Relaxed surfaces of La3Si2O (C2/c)

Miller indices refer to the conventional cell with roughly a = 12.3 Å, b = 6.3 Å, c = 8.0 Å, beta = 101.3°. A slab's termination, or an adsorbate's site, needn't be the most stable one. Unless it was free, the lattice is the bulk crystal's, which may come from another functional.

A (101) slab (24 La, 8 O and 16 Si atoms), relaxed in r2SCAN with the first 24 atoms held:
48
Lattice="6.2778 0 0 0 15.9743 0 0 0 25.4" pbc="T T F"
Si 3.953 1.75 10.848
Si 5.464 9.737 10.848
La 2.459 4.555 10.91
La 0.68 12.542 10.91
O 3.434 6.636 11.186
La 5.683 6.636 11.186
La 3.734 14.623 11.186
O 5.983 14.623 11.186
La 0.68 0.729 11.462
Si 5.464 3.534 11.525
La 2.459 8.717 11.462
Si 3.953 11.521 11.525
La 3.818 1.9 13.938
Si 0.814 7.083 13.875
La 5.598 9.888 13.938
Si 2.325 15.07 13.875
La 0.595 3.981 14.214
O 2.844 3.981 14.214
O 0.295 11.969 14.214
La 2.544 11.969 14.214
La 3.818 6.062 14.49
La 5.598 14.049 14.49
Si 0.814 0.88 14.552
Si 2.325 8.867 14.552
Si 2.333 4.323 7.913
Si 0.806 12.31 7.913
La 2.533 1.309 8.143
La 0.605 9.296 8.143
La 3.645 7.066 8.332
La 5.772 15.053 8.332
Si 0.802 6.156 8.394
Si 2.337 14.143 8.394
La 5.597 3.372 8.508
La 3.819 11.359 8.508
O 0.357 1.211 8.558
O 2.782 9.198 8.558
O 3.496 1.419 16.842
O 5.921 9.406 16.842
La 0.68 7.245 16.892
La 2.458 15.232 16.892
Si 5.476 4.461 17.007
Si 3.941 12.448 17.007
La 2.633 3.551 17.068
La 0.506 11.539 17.068
La 5.672 1.321 17.257
La 3.744 9.308 17.257
Si 3.945 6.294 17.487
Si 5.472 14.281 17.487
